Computed properties of AgHg2GaSe3S (Cm)

This crystal was derived from AgHg2GaSe4 (I-42m; itself a constructed crystal) by replacing 25% of the Se by S in an ordered pattern.

The geometry is from r2SCAN (VASP, 450 eV cutoff) under symmetry constraints. Values from the hybrid HSE06 (VASP) and PBEsol (VASP) follow a separate relaxation.

Computing times, on virtual CPUs of a shared Intel Xeon server
Method | k-points | One run
r2SCAN (VASP) | 6×6×6 | not given
PBEsol (VASP) | 6×6×6 | not given
TASK (GPAW) | 6×6×6 | 6.1 min on 8 CPUs
PBE0-1/3 (VASP) | 4×4×4 | not given
HSE06 (VASP) | 3×3×3 | not given
One run is the wall time to compute the 8-atom cell from scratch, at fixed geometry with those k-points, plus any analysis of its bands, orbitals and charges, which differs between methods. Semilocal runs correct the energies, forces and stresses of HSE06 (VASP) for a coarse k-mesh, and a single run's time leaves them out.

Spin-orbit coupling is left out of the properties listed below, though the crystal holds Hg. The formation energy's elemental references include the S8 molecule. The HSE06 k-mesh is coarse, which can put its gap about 0.1 eV off.

data_AgHg2GaSe3S
_symmetry_space_group_name_H-M 'Cm'
_symmetry_Int_Tables_number 8
_cell_length_a 8.527
_cell_length_b 8.525
_cell_length_c 7.145
_cell_angle_alpha 90
_cell_angle_beta 125.93
_cell_angle_gamma 90
loop_
_atom_site_label
_atom_site_fract_x
_atom_site_fract_y
_atom_site_fract_z
Ga1 0.4956 0 0.0027
S1 0.3934 0 0.2372
Se1 0.3784 0.2364 0.7711
Se2 0.8466 0 0.2195
Ag1 0.0303 0 0.0123
Hg1 0.4887 0.2489 0.493

Band gap (eV): r2SCAN gives 0.17, HSE06 gives 0.73, PBEsol gives 0.00
Formation energy (eV/atom): r2SCAN gives −0.392, HSE06 gives −0.435, PBEsol gives −0.311
Volume per atom (Å³): r2SCAN gives 26.28, HSE06 gives 26.38, PBEsol gives 25.67
Bulk modulus (GPa): r2SCAN gives 53, PBEsol gives 56
Harmonic-mean electron mass (m_e): HSE06 gives 0.071
Harmonic-mean hole mass (m_e): HSE06 gives 0.23

The r2SCAN gap is so narrow that the bands may be crossed or inverted. PBE0-1/3 typically makes a semiconductor's gap 1.1 eV too wide. The hybrid PBE0-1/3 in the program VASP disagrees on the band gap, giving 1.85 eV.

At 0 K, PBEsol finds no imaginary vibration at the zone centre.